Relaxed structures from a DFT study of interstitial N in a stack of amorphous HfO2 between TaN(001) electrodes with 4.8 more O per nm²

They can include metastable forms and reference structures, such as a clean host or a free molecule. Learned potentials proposed many of the starting structures, and made any amorphous part.

A periodic cell (Hf57N66O126Ta65), relaxed in r2SCAN:
314
Lattice="11.2093 0 0 0 11.2093 0 -0.2153 0.2225 28.7962" pbc="T T T"
Ta 10.721 0.081 0.008
N 5.828 1.296 0.029
Ta 5.451 3.51 0.036
Ta 7.051 6.217 0.023
Ta 3.687 1.078 0.054
Ta 7.891 1.899 0.072
Ta 1.05 2.725 0.096
Ta 9.696 4.318 0.134
N 4.995 5.682 0.122
Ta 1.914 9.733 0.084
N 4.095 10.097 0.091
N 8.386 10.742 0.077
N 3.245 3.178 0.154
N 0.609 4.883 0.246
N 9.271 6.579 0.205
N 6.82 8.315 0.183
N 10.989 9.163 0.183
N 2.288 7.581 0.259
N 2.837 5.364 1.53
N 6.217 10.38 1.888
Ta 1.511 0.46 2.063
Ta 10.206 2.369 2.068
Ta 7.685 3.978 2.066
N 4.553 7.923 2.058
N 3.614 1.155 2.18
N 5.476 3.54 2.196
N 6.978 6.094 2.211
N 0.191 7.019 2.151
N 8.937 8.7 2.166
Ta 8.27 10.83 2.226
N 10.478 0.14 2.272
Ta 5.849 1.305 2.284
N 8.042 1.792 2.329
N 1.153 2.708 2.332
Ta 3.222 3.379 2.299
Ta 4.797 5.692 2.343
Ta 9.185 6.441 2.312
Ta 6.764 8.306 2.345
Ta 11.141 9.237 2.342
N 2.085 9.501 2.297
Ta 4.147 10.178 2.254
N 9.901 4.441 2.43
Ta 0.898 4.936 2.368
Ta 2.41 7.291 2.368
Ta 6.286 10.52 4.236
N 1.663 0.545 4.292
Ta 3.832 1.03 4.332
N 10.172 2.233 4.325
Ta 4.571 7.788 4.302
Ta 5.309 3.495 4.362
N 7.542 3.987 4.358
Ta 7.223 6.251 4.375
Ta 0.385 7.128 4.429
Ta 8.672 8.577 4.417
N 10.78 9.13 4.449
N 8.493 10.816 4.399
Ta 10.682 0.094 4.469
Ta 2.847 5.296 4.47
N 9.454 6.58 4.516
Ta 1.852 9.581 4.496
N 4.089 10.004 4.507
N 6.002 1.439 4.555
Ta 8.126 1.828 4.603
Ta 1.026 2.651 4.57
N 3.163 3.121 4.609
Ta 9.737 4.41 4.636
N 0.683 4.905 4.589
N 5.061 5.689 4.617
N 2.509 7.494 4.623
N 6.561 8.368 4.607
N 3.583 0.96 6.527
N 5.51 3.564 6.537
N 8.863 8.671 6.546
N 6.386 10.509 6.453
Ta 1.387 0.619 6.56
Ta 7.726 3.977 6.6
N 7.149 6.158 6.641
N 4.507 7.886 6.587
Ta 11.061 9.226 6.573
N 2.068 9.73 6.642
Ta 8.499 10.921 6.591
Ta 10.139 2.359 6.668
Ta 0.466 4.749 6.736
N 2.765 5.295 6.704
Ta 9.33 6.404 6.733
N 0.215 7.025 6.68
N 10.551 0.152 6.767
Ta 5.786 1.364 6.8
N 1.117 2.733 6.824
Ta 3.339 3.113 6.848
Ta 2.335 7.556 6.837
Ta 6.665 8.368 6.803
Ta 4.276 10.095 6.783
N 7.964 1.838 6.87
Ta 4.997 5.724 6.884
N 9.608 4.316 7.623
N 7.218 4.033 8.633
N 10.266 1.953 8.722
N 8.471 10.673 8.691
N 1.517 0.449 8.754
Ta 3.727 0.943 8.81
N 0.808 5.178 8.768
N 10.967 9.216 8.784
Ta 2.038 9.534 8.839
Ta 6.329 10.38 8.767
N 5.916 1.373 8.949
Ta 5.211 3.473 8.866
Ta 7.084 6.166 8.899
N 9.313 6.775 8.889
Ta 4.684 7.764 8.855
N 2.941 2.996 8.977
Ta 2.915 5.183 8.995
Ta 0.533 7.297 8.982
N 2.633 7.334 8.969
N 6.855 8.304 9.01
N 4.155 9.928 8.966
Ta 8.336 2.47 9.238
N 5.013 5.615 9.186
Ta 10.398 11.113 9.292
Ta 10.146 4.893 9.542
Ta 1.051 2.299 9.594
Ta 8.769 8.654 9.627
N 9.037 3.577 10.571
O 0.291 3.816 10.728
O 11.115 0.921 10.798
O 7.925 1.433 10.773
O 6.185 10.424 10.774
O 3.983 0.666 10.851
O 5.156 3.334 10.88
O 7.152 5.867 10.86
O 2.233 9.599 10.913
O 9.591 10.146 10.854
O 2.932 5.047 10.986
O 0.861 7.233 11.004
O 4.668 7.804 11.004
Hf 5.932 1.209 11.35
O 1.931 2.083 11.281
O 9.982 5.828 11.271
Hf 5.215 5.89 11.543
O 8.405 8.137 11.455
Hf 4.249 9.836 11.519
Hf 0.731 5.356 12.098
Hf 3.432 3.145 12.291
Hf 8.725 2.64 12.453
Hf 1.393 8.556 12.516
Hf 8.552 6.321 12.573
Hf 0.798 0.92 12.652
O 0.223 10.204 12.736
Hf 9.362 9.56 12.809
O 7.357 1.279 12.99
O 7.813 4.387 12.996
O 6.412 6.723 13.046
O 5.229 10.879 12.979
O 5.057 2.291 13.077
O 4.411 4.89 13.142
O 10.343 7.888 13.201
O 10.474 1.99 13.298
O 1.896 4.111 13.277
O 3.222 9.147 13.258
O 1.695 6.656 13.421
O 2.562 1.403 13.508
O 10.583 5.353 13.65
O 7.718 8.977 14.109
Hf 5.837 0.952 14.292
O 9.364 10.89 14.362
Hf 3.038 5.264 14.633
O 8.559 2.753 14.733
O 4.26 7.019 14.724
O 8.366 6.323 14.788
Hf 6.293 7.598 14.816
Hf -0.088 6.816 14.914
O 1.21 8.66 14.85
Hf 7.406 4.352 15.025
O 0.624 0.473 15.07
O 3.292 3.271 15.267
Hf 9.927 1.479 15.388
Hf 3.281 8.621 15.378
Hf 2.465 1.276 15.497
O 4.388 0.732 15.698
O 5.183 9.309 15.686
O 7.037 0.227 15.774
O 1.653 6.245 15.906
O 10.033 8.433 15.861
Hf 8.325 9.853 15.887
O 6.109 3.12 15.98
O 6.303 5.964 16.125
O -0.073 2.865 16.248
Hf 0.369 9.877 16.2
O 2.481 10.375 16.507
O 10.507 5.799 16.719
O 7.378 8.176 16.668
O 3.769 5.219 16.818
O 9.872 10.926 16.788
O 8.385 4.413 16.881
Hf 8.587 6.54 16.905
Hf 4.301 3.281 17.044
Hf 5.5 10.819 17.119
O 3.51 7.755 17.285
O 2.655 2.047 17.356
O 8.948 1.901 17.457
Hf 10.383 3.942 17.645
O 5.413 1.638 17.894
Hf 2.131 6.284 17.896
Hf 5.262 6.467 17.889
O 0.842 8.903 17.913
O 7.254 10.292 17.956
Hf 7.218 2.83 18.077
O 0.765 0.5 18.187
O 1.247 4.398 18.441
O 9.445 7.665 18.36
O 5.726 4.34 18.456
Hf 10.004 0.524 18.712
O 7.346 6.367 18.669
Hf 2.295 10.322 18.757
O 4.444 10.661 18.842
Hf 1.672 2.349 19.077
O 10.841 2.498 19.136
O 5.635 8.159 19.109
Hf 7.676 8.599 19.075
O 3.75 5.995 19.215
O 3.642 3.142 19.292
O 8.507 3.771 19.358
O 0.984 6.835 19.541
O 9.381 9.924 19.459
Hf 10.863 8.437 19.612
O 6.798 1.679 19.816
Hf 4.704 1.373 19.876
O 2.669 0.836 20.026
O 2.949 9.016 20.173
O 0.752 10.095 20.15
O 9.175 1.224 20.431
Hf 4.561 4.565 20.413
O 10.323 5.052 20.352
Hf 8.239 5.486 20.416
O 8.559 7.47 20.723
Hf 4.857 9.1 20.815
Hf 10.018 2.982 20.999
Hf 1.114 5.426 21.049
O 7.064 9.505 20.972
O 1.019 3.206 21.231
Hf 7.494 0.403 21.289
O 6.38 4.989 21.264
O 5.318 11.32 21.385
O 4.913 2.788 21.518
O 3.094 5.032 21.678
O 4.815 7.416 21.825
O 10.899 8.462 21.755
Hf 1.718 9.531 21.888
O 8.593 4.182 22.125
O 1.918 7.244 22.12
Hf 8.656 8.641 22.387
O 3.625 9.918 22.432
O 8.964 10.654 22.41
O 0.929 11.284 22.64
O 7.25 1.71 22.724
O 10.412 1.944 22.665
Hf 6.352 3.54 22.845
O 0.157 5.365 22.774
Hf 3.74 6.432 23.159
O 9.369 6.891 23.163
Hf 1.092 2.355 23.284
Hf 4.446 0.296 23.351
Hf 0.32 7.378 23.503
Hf 10.41 11.133 23.718
O 4.839 4.734 23.871
Hf 9.444 4.907 23.857
O 2.87 1.442 23.971
O 7.438 8.424 24.011
O 1.486 9.03 24.034
O 6.241 10.839 24.001
O 10.06 9.078 24.207
O 5.324 2.144 24.334
O 2.132 3.825 24.299
O 4.564 7.952 24.524
O 7.606 3.491 24.554
O 10.773 3.566 24.644
O 2.159 6.615 24.609
O 9.077 1.014 24.797
O 0.509 1.157 24.976
Hf 7.135 1.327 25.04
O 8.094 5.846 24.998
O 3.751 10.441 25.035
O 10.697 6.271 25.084
Hf 3.912 3.378 25.335
Hf 8.976 7.658 25.32
Hf 6.083 9.272 25.294
Hf 2.86 8.439 25.503
Hf 0.998 4.9 25.655
Hf 2.24 0.391 25.809
Hf 10.071 2.266 26.29
Hf 7.372 4.501 26.396
O 7.857 8.934 26.531
O 6.377 11.155 26.497
O 2.879 4.707 26.566
O 3.405 1.705 26.686
O 5.389 3.77 26.744
O 7.837 2.242 26.776
O 9.396 4.341 26.831
O 1.888 9.836 26.791
O 10.349 0.352 26.931
O 0.657 3.215 26.892
O 6.766 6.393 26.948
O 10.063 7.992 27.046
O 1.036 6.485 27.073
O 3.5 7.256 27.068
O 5.096 9.105 27.061
Ta 2.638 5.812 28.255
Ta 6.001 10.543 28.338
Ta 8.706 8.891 28.371
N 1.382 0.904 28.553
N 9.841 2.388 28.644
N 7.314 4.296 28.628
Ta -0.02 7.241 28.575
Ta 4.35 8.124 28.681

A periodic cell (Hf57N66O126Ta65), relaxed in r2SCAN:
314
Lattice="11.2093 0 0 0 11.2093 0 -0.2153 0.2225 28.7962" pbc="T T T"
Ta 10.704 0.135 0.022
Ta 3.619 1.125 0.05
N 5.781 1.311 0.036
Ta 7.841 1.893 0.072
Ta 1.006 2.766 0.115
Ta 5.48 3.555 0.062
Ta 9.664 4.258 0.119
Ta 1.885 9.757 0.078
N 4.091 10.146 0.117
N 8.308 10.797 0.099
N 3.22 3.223 0.182
N 0.535 4.875 0.2
N 4.977 5.703 0.158
N 9.188 6.589 0.208
N 2.284 7.622 0.237
N 6.789 8.357 0.18
N 10.969 9.225 0.155
N 2.8 5.415 1.542
Ta 7.549 3.913 2.04
N 0.139 7.055 1.989
N 6.162 10.366 2.022
Ta 1.53 0.505 2.08
N 3.627 1.244 2.142
Ta 10.227 2.335 2.073
N 4.508 7.972 2.089
N 8.911 8.782 2.084
N 7.014 6.05 2.224
Ta 5.836 1.332 2.303
N 8.054 1.764 2.296
Ta 3.126 3.456 2.306
N 5.358 3.558 2.296
Ta 0.778 5.003 2.331
Ta 9.142 6.671 2.331
Ta 2.365 7.333 2.335
Ta 6.748 8.277 2.334
Ta 11.107 9.194 2.338
N 2.026 9.524 2.285
Ta 4.05 10.235 2.256
Ta 8.244 10.799 2.265
N 10.516 0.099 2.357
N 1.104 2.746 2.395
N 9.741 4.471 2.382
Ta 4.795 5.729 2.372
N 1.573 0.614 4.319
Ta 3.739 0.909 4.252
N 10.081 2.183 4.306
N 7.472 4.03 4.298
Ta 0.331 7.013 4.277
Ta 4.546 7.78 4.301
Ta 6.276 10.602 4.338
Ta 7.206 6.251 4.439
N 9.442 6.493 4.449
Ta 8.718 8.61 4.389
N 8.485 10.866 4.416
Ta 7.929 1.873 4.493
N 3.119 3.074 4.506
Ta 5.226 3.648 4.505
Ta 2.813 5.327 4.511
N 2.412 7.598 4.533
N 10.858 9.07 4.49
Ta 1.779 9.704 4.483
N 4.069 9.994 4.536
Ta 10.623 0.097 4.625
N 5.769 1.543 4.574
Ta 9.694 4.335 4.622
N 0.623 4.846 4.56
N 6.561 8.437 4.609
Ta 0.987 2.656 4.656
N 5.044 5.766 4.673
N 3.49 0.983 6.482
N 0.245 7.086 6.527
N 6.269 10.56 6.549
Ta 1.363 0.647 6.613
N 7.895 1.778 6.645
Ta 10.087 2.431 6.638
Ta 7.713 3.985 6.554
N 7.086 6.16 6.644
Ta 9.246 6.659 6.598
N 4.479 7.984 6.576
N 8.779 8.695 6.623
Ta 10.932 9.314 6.631
Ta 8.501 10.771 6.601
Ta 3.335 3.114 6.714
N 5.526 3.675 6.67
Ta 0.514 4.869 6.742
N 2.72 5.233 6.694
Ta 2.471 7.391 6.676
N 1.921 9.628 6.675
Ta 5.625 1.463 6.782
Ta 6.555 8.348 6.832
Ta 4.088 10.15 6.822
N 9.702 4.57 6.918
Ta 4.898 5.787 6.925
N 10.479 0.27 7.007
N 1.075 2.791 6.96
N 7.587 4.042 8.74
N 0.649 5.305 8.72
N 8.394 10.815 8.713
N 1.559 0.466 8.784
Ta 3.788 0.889 8.821
Ta 8.003 2.036 8.784
N 10.102 2.459 8.786
N 3.086 3.086 8.843
Ta 7.149 6.17 8.843
N 9.239 6.666 8.781
N 2.356 7.481 8.796
Ta 6.297 10.303 8.799
Ta 5.256 3.598 8.896
Ta 2.888 5.315 8.919
Ta 4.577 7.768 8.902
N 10.98 9.156 8.853
Ta 2.145 9.651 8.921
N 5.937 1.396 8.952
N 6.883 8.265 9.034
N 4.212 9.899 9.065
N 5.028 5.683 9.235
Ta 10.415 11.133 9.173
Ta 1.022 2.39 9.417
Ta 0.155 7.159 9.416
Ta 9.858 4.496 9.615
Ta 8.861 8.677 9.716
O 11.081 1.031 10.651
O 7.922 1.894 10.725
O 0.304 3.778 10.663
O 7.13 5.888 10.806
O 6.276 10.441 10.798
O 4.083 0.692 10.888
O 5.162 3.416 10.861
O 2.861 5.1 10.93
O 10.403 6.091 10.868
O 2.288 9.712 10.944
O 9.533 10.219 10.893
O 4.625 7.823 11.007
O 2.015 2.14 11.106
O 1.139 7.34 11.084
N 9.066 4.158 11.244
Hf 6.046 1.235 11.353
O 8.572 8.01 11.485
Hf 5.225 5.912 11.563
Hf 4.317 9.892 11.596
Hf 0.912 5.353 11.995
Hf 3.475 3.092 12.267
Hf 8.615 5.946 12.341
Hf 0.818 1.035 12.467
Hf 8.717 2.65 12.582
Hf 1.445 8.648 12.621
O 0.306 10.339 12.681
Hf 9.423 9.545 12.818
O 7.474 1.064 12.909
O 5.172 2.287 13.033
O 6.47 6.703 12.995
O 5.29 10.893 13.041
O 7.536 4.282 13.135
O 4.383 4.871 13.092
O 1.916 4.064 13.242
O 10.623 8.037 13.206
O 10.512 1.975 13.33
O 3.301 9.171 13.31
O 2.575 1.393 13.413
O 10.536 5.43 13.405
O 1.739 6.614 13.447
O 7.78 8.965 14.114
Hf 5.98 0.998 14.306
O 9.465 10.831 14.409
Hf 3.063 5.241 14.626
O 4.319 6.97 14.712
O 8.54 2.665 14.765
O 8.407 6.261 14.779
Hf -0.061 6.789 14.839
Hf 6.401 7.538 14.771
O 1.305 8.647 14.877
Hf 7.401 4.325 15.116
O 0.691 0.461 15.187
O 3.353 3.219 15.222
Hf 2.556 1.226 15.42
Hf 9.986 1.425 15.418
Hf 3.373 8.581 15.404
O 4.464 0.657 15.632
O 5.273 9.233 15.716
O 7.098 0.189 15.798
O 1.663 6.202 15.895
O 10.102 8.369 15.857
Hf 8.374 9.806 15.901
O 6.117 3.038 15.989
O 6.325 5.915 16.125
Hf 0.432 9.848 16.218
O -0.077 2.862 16.26
O 2.57 10.325 16.546
O 10.549 5.74 16.676
O 7.45 8.122 16.668
O 3.779 5.169 16.802
O 9.913 10.86 16.828
O 8.426 4.368 16.944
Hf 8.656 6.499 16.897
Hf 4.314 3.238 17.042
Hf 5.529 10.77 17.108
O 2.665 1.998 17.297
O 3.55 7.693 17.291
O 8.968 1.831 17.485
Hf 10.411 3.92 17.673
O 5.418 1.585 17.892
Hf 2.143 6.242 17.883
Hf 5.286 6.424 17.885
O 0.891 8.857 17.928
O 7.267 10.233 17.963
Hf 7.244 2.76 18.105
O 0.798 0.456 18.191
O 5.742 4.288 18.45
O 1.273 4.353 18.44
O 9.49 7.601 18.383
Hf 10.038 0.466 18.739
O 7.373 6.32 18.659
Hf 2.331 10.283 18.761
O 4.484 10.605 18.859
Hf 1.691 2.293 19.027
O 5.659 8.102 19.119
Hf 7.701 8.543 19.073
O 10.866 2.449 19.153
O 3.768 5.945 19.202
O 3.651 3.091 19.267
O 8.5 3.692 19.409
O 1.007 6.785 19.54
O 9.399 9.864 19.475
Hf 10.903 8.401 19.613
O 6.804 1.629 19.822
Hf 4.717 1.325 19.87
O 2.688 0.801 20.013
O 2.958 8.973 20.18
O 0.765 10.075 20.154
O 10.327 5.01 20.323
O 9.184 1.176 20.442
Hf 4.557 4.517 20.402
Hf 8.233 5.445 20.409
O 8.532 7.419 20.744
Hf 4.872 9.075 20.805
Hf 10.015 2.946 21.001
O 7.076 9.478 20.971
Hf 1.111 5.387 21.052
Hf 7.5 0.369 21.303
O 1.012 3.187 21.26
O 6.37 4.95 21.257
O 5.33 11.285 21.389
O 4.905 2.746 21.519
O 3.098 5.008 21.671
O 4.823 7.403 21.836
O 10.901 8.428 21.754
Hf 1.724 9.509 21.895
O 8.599 4.169 22.135
O 1.923 7.223 22.129
Hf 8.652 8.616 22.383
O 3.627 9.906 22.427
O 8.96 10.627 22.424
O 0.919 11.254 22.647
O 7.242 1.693 22.729
O 10.402 1.913 22.675
Hf 6.341 3.52 22.843
O 0.141 5.358 22.769
Hf 3.731 6.42 23.148
O 9.364 6.882 23.183
Hf 4.45 0.29 23.336
Hf 1.081 2.349 23.286
Hf 0.318 7.361 23.511
Hf 10.407 11.118 23.724
O 2.857 1.417 23.946
O 4.832 4.721 23.874
Hf 9.438 4.897 23.865
O 7.427 8.42 24.011
O 1.491 9.014 24.043
O 6.242 10.832 24.007
O 10.064 9.062 24.215
O 5.309 2.136 24.342
O 2.124 3.81 24.316
O 4.555 7.939 24.532
O 7.593 3.481 24.555
O 10.77 3.551 24.637
O 2.157 6.6 24.617
O 9.067 1.001 24.806
O 0.5 1.138 24.987
Hf 7.126 1.325 25.036
O 8.082 5.84 25.006
O 3.763 10.43 25.023
O 10.691 6.257 25.094
Hf 3.913 3.394 25.346
Hf 8.96 7.657 25.318
Hf 6.059 9.265 25.292
Hf 2.854 8.422 25.512
Hf 0.989 4.889 25.673
Hf 2.25 0.384 25.774
Hf 10.063 2.257 26.284
Hf 7.355 4.498 26.393
O 7.835 8.95 26.525
O 6.341 11.168 26.504
O 2.867 4.704 26.58
O 3.377 1.708 26.688
O 7.809 2.243 26.782
O 5.378 3.788 26.754
O 9.387 4.332 26.813
O 1.893 9.851 26.795
O 10.319 0.348 26.948
O 0.639 3.199 26.894
O 6.729 6.406 26.932
O 1.042 6.501 27.073
O 3.516 7.234 27.072
O 10.032 7.99 27.051
O 5.051 9.127 27.066
Ta 2.617 5.823 28.258
Ta 5.974 10.591 28.33
Ta 8.689 8.914 28.364
N 1.343 0.928 28.569
N 9.8 2.395 28.632
N 7.323 4.334 28.616
Ta -0.044 7.262 28.585
Ta 4.343 8.123 28.681
Ta 6.805 6.498 28.788

A periodic cell (Hf57N66O126Ta65), relaxed in r2SCAN:
314
Lattice="11.2093 0 0 0 11.2093 0 -0.2153 0.2225 28.7962" pbc="T T T"
Ta 10.762 0.14 0.015
Ta 3.627 1.144 0.041
Ta 7.135 6.276 0.042
N 5.824 1.336 0.06
Ta 7.881 1.909 0.071
Ta 1.05 2.768 0.119
Ta 5.517 3.603 0.082
Ta 9.731 4.279 0.125
Ta 1.974 9.757 0.076
N 4.137 10.174 0.119
N 8.35 10.807 0.086
N 3.267 3.237 0.18
N 0.603 4.882 0.225
N 5.04 5.732 0.167
N 9.283 6.567 0.219
N 6.812 8.359 0.189
N 11.048 9.225 0.177
N 2.332 7.627 0.252
N 2.86 5.42 1.548
N 0.213 7.044 2.021
N 8.959 8.749 1.997
N 6.201 10.406 2.028
Ta 1.623 0.532 2.075
N 3.72 1.27 2.141
Ta 10.258 2.375 2.081
Ta 7.578 3.902 2.065
N 4.559 7.988 2.094
N 8.131 1.731 2.232
Ta 8.319 10.747 2.244
N 10.584 0.12 2.325
Ta 5.91 1.365 2.316
Ta 3.192 3.462 2.311
N 5.398 3.577 2.334
N 7.059 6.077 2.253
Ta 6.791 8.325 2.336
N 2.022 9.517 2.268
Ta 4.059 10.243 2.271
N 1.159 2.764 2.396
N 9.784 4.504 2.38
Ta 0.873 5.006 2.357
Ta 4.845 5.746 2.387
Ta 9.222 6.663 2.37
Ta 2.422 7.331 2.364
Ta 11.113 9.173 2.373
N 1.598 0.626 4.295
Ta 3.724 0.879 4.262
N 10.072 2.206 4.311
N 7.509 3.992 4.347
Ta 0.259 7.121 4.302
Ta 4.519 7.772 4.321
Ta 8.767 8.662 4.331
Ta 6.321 10.613 4.349
Ta 7.871 1.765 4.365
Ta 7.24 6.267 4.41
N 8.552 10.868 4.39
N 3.169 3.078 4.528
Ta 5.256 3.706 4.541
N 0.651 4.931 4.534
Ta 2.861 5.33 4.541
Ta 1.831 9.674 4.461
N 4.113 9.97 4.537
Ta 10.696 0.154 4.603
N 5.719 1.558 4.575
Ta 1.028 2.714 4.631
Ta 9.709 4.363 4.63
N 9.406 6.54 4.59
N 2.38 7.552 4.616
N 6.591 8.419 4.612
N 10.866 9.184 4.6
N 5.074 5.793 4.705
N 3.557 0.939 6.488
N 7.916 1.792 6.547
N 6.288 10.595 6.515
Ta 1.431 0.729 6.585
Ta 10.138 2.427 6.642
Ta 7.804 3.979 6.614
N 4.451 7.904 6.596
N 8.786 8.797 6.556
N 1.978 9.763 6.614
Ta 8.444 10.844 6.576
Ta 3.409 3.114 6.745
N 5.609 3.687 6.69
Ta 0.572 4.796 6.67
N 7.197 6.186 6.661
N 0.287 7.041 6.65
Ta 5.65 1.497 6.77
N 2.776 5.304 6.812
Ta 9.353 6.835 6.79
Ta 6.55 8.37 6.826
Ta 11.026 9.257 6.798
Ta 4.181 10.08 6.824
N 10.518 0.231 6.905
N 1.156 2.815 6.941
N 9.752 4.64 6.854
Ta 2.362 7.595 6.858
Ta 4.991 5.771 6.977
N 1.678 0.535 8.697
Ta 8.108 1.976 8.721
N 8.361 10.832 8.703
Ta 3.828 0.912 8.812
N 10.235 2.323 8.807
N 7.765 4.126 8.82
N 0.226 5.165 8.768
N 9.223 7.015 8.842
Ta 6.288 10.36 8.76
N 5.993 1.438 8.934
N 3.252 2.987 8.906
Ta 5.416 3.629 8.911
Ta 7.18 6.216 8.896
Ta 4.536 7.79 8.934
Ta 2.01 9.537 8.873
N 2.46 7.231 8.972
Ta 0.296 7.328 8.958
N 6.841 8.331 9.029
N 10.891 9.29 9.022
Ta 3.075 5.101 9.135
N 4.132 9.922 9.072
Ta 10.35 11.23 9.131
N 5.103 5.738 9.25
Ta 1.023 2.308 9.546
Ta 9.826 4.262 9.622
N 1.025 4.466 9.774
Ta 8.742 8.804 9.754
O 0.059 0.856 10.672
O 7.96 2.136 10.728
O 6.209 10.513 10.754
O 4.049 0.805 10.91
O 5.312 3.39 10.897
O 7.182 5.907 10.88
O 2.193 9.59 10.925
O 9.403 10.366 10.939
O 9.829 5.629 11.034
O 0.708 7.146 10.992
O 3.261 5.054 11.087
O 4.66 7.83 11.051
Hf 6.114 1.305 11.264
O 1.83 2.388 11.267
O 10.298 3.316 11.305
O 8.424 8.158 11.508
Hf 4.227 9.866 11.536
Hf 5.271 5.886 11.614
Hf 0.688 5.243 11.982
Hf 3.574 3.078 12.306
Hf 8.63 6.283 12.534
Hf 1.309 8.504 12.485
Hf 0.826 0.922 12.56
Hf 8.852 2.58 12.566
O 0.213 10.223 12.725
O 7.571 0.93 12.81
Hf 9.335 9.645 12.84
O 5.266 2.14 13.04
O 7.901 4.324 12.976
O 6.512 6.667 13.096
O 5.269 10.598 13.07
O 1.957 4.095 13.198
O 4.556 4.761 13.224
O 10.328 7.91 13.182
O 3.136 9.127 13.242
O 1.62 6.578 13.328
O 2.619 1.32 13.387
O 10.545 1.83 13.448
O 10.51 5.364 13.488
Hf 6.042 0.715 14.188
O 7.713 9.012 14.166
O 9.498 10.786 14.518
Hf 3.057 5.217 14.58
O 4.267 6.994 14.632
O 8.511 2.611 14.727
O 8.468 6.269 14.806
Hf 6.314 7.597 14.826
O 1.19 8.58 14.834
Hf 11.094 6.77 14.869
Hf 7.433 4.33 15.01
O 0.704 0.467 15.176
O 3.361 3.197 15.169
Hf 3.285 8.584 15.324
Hf 2.598 1.196 15.405
Hf 9.971 1.427 15.495
O 4.524 0.686 15.59
O 5.189 9.252 15.7
O 7.115 0.175 15.816
O 1.645 6.17 15.834
O 10.04 8.343 15.891
O 6.181 3.12 16.04
Hf 8.375 9.777 15.985
O 6.316 5.924 16.083
Hf 0.39 9.851 16.16
O -0.109 2.883 16.295
O 2.548 10.322 16.471
O 7.376 8.108 16.678
O 3.767 5.159 16.76
O 10.553 5.773 16.762
O 8.422 4.369 16.855
Hf 8.628 6.505 16.904
O 9.918 10.841 16.904
Hf 4.347 3.244 16.989
Hf 5.516 10.79 17.098
O 3.506 7.676 17.227
O 2.702 1.992 17.263
O 8.976 1.818 17.513
Hf 10.379 3.937 17.727
Hf 2.118 6.227 17.839
O 5.425 1.589 17.873
Hf 5.265 6.42 17.861
O 0.859 8.904 17.895
Hf 7.246 2.78 18.045
O 7.244 10.214 17.968
O 0.824 0.506 18.145
O 5.731 4.316 18.445
O 1.273 4.353 18.432
O 9.444 7.642 18.392
O 7.355 6.323 18.653
Hf 2.307 10.315 18.724
Hf 10.087 0.445 18.802
O 4.46 10.615 18.835
Hf 1.707 2.311 18.98
O 5.617 8.096 19.113
Hf 7.658 8.541 19.109
O 10.886 2.448 19.177
O 3.66 3.101 19.239
O 3.738 5.945 19.168
O 8.541 3.742 19.322
O 0.997 6.806 19.504
O 9.355 9.871 19.528
Hf 10.894 8.42 19.583
O 6.803 1.666 19.808
Hf 4.718 1.346 19.853
O 2.684 0.821 19.993
O 0.704 10.148 20.107
O 2.902 9.011 20.162
O 10.336 5.027 20.311
Hf 4.553 4.528 20.377
Hf 8.223 5.444 20.399
O 9.183 1.207 20.455
O 8.485 7.408 20.766
Hf 4.832 9.096 20.787
Hf 10.038 2.965 21.011
Hf 1.116 5.419 21.042
O 7.04 9.485 20.976
O 6.365 4.952 21.245
Hf 7.494 0.389 21.285
O 1.011 3.217 21.283
O 5.322 11.301 21.369
O 4.891 2.762 21.507
O 3.101 5.027 21.656
O 10.908 8.445 21.728
O 4.801 7.428 21.817
Hf 1.69 9.551 21.872
O 8.601 4.181 22.119
O 1.917 7.233 22.116
Hf 8.639 8.631 22.384
O 3.601 9.932 22.405
O 8.941 10.644 22.425
O 0.887 11.272 22.622
O 7.228 1.706 22.719
O 10.398 1.94 22.689
Hf 6.327 3.53 22.84
O 0.14 5.38 22.761
Hf 3.726 6.435 23.133
O 9.374 6.906 23.182
Hf 4.458 0.299 23.322
Hf 1.088 2.365 23.286
Hf 0.32 7.382 23.505
Hf 10.392 11.136 23.725
Hf 9.454 4.915 23.848
O 2.842 1.387 23.914
O 4.831 4.741 23.872
O 7.424 8.428 24.012
O 1.499 9.033 24.027
O 6.251 10.851 24.008
O 10.063 9.08 24.207
O 5.298 2.151 24.339
O 2.138 3.808 24.331
O 4.563 7.947 24.524
O 7.582 3.492 24.554
O 10.781 3.57 24.641
O 2.157 6.612 24.609
O 9.067 1.021 24.811
O 0.506 1.141 24.988
Hf 7.125 1.346 25.037
O 8.097 5.844 24.994
O 3.79 10.433 25.016
O 10.7 6.275 25.09
Hf 8.958 7.671 25.323
Hf 6.064 9.288 25.298
Hf 3.938 3.434 25.367
Hf 2.866 8.425 25.502
Hf 0.995 4.902 25.677
Hf 2.272 0.393 25.758
Hf 10.087 2.264 26.289
Hf 7.394 4.511 26.402
O 7.838 8.971 26.519
O 6.342 11.189 26.512
O 2.877 4.728 26.583
O 3.397 1.722 26.673
O 7.839 2.26 26.782
O 5.41 3.822 26.767
O 9.431 4.345 26.822
O 1.931 9.857 26.793
O 10.329 0.344 26.95
O 0.666 3.205 26.896
O 6.828 6.418 26.972
O 10.042 8.035 27.048
O 1.037 6.521 27.082
O 3.527 7.237 27.066
O 5.074 9.122 27.079
Ta 2.625 5.839 28.268
Ta 6.006 10.593 28.341
Ta 8.711 8.935 28.372
N 1.369 0.916 28.555
N 9.847 2.394 28.638
N 7.385 4.327 28.634
Ta -0.035 7.293 28.584
Ta 4.363 8.108 28.684
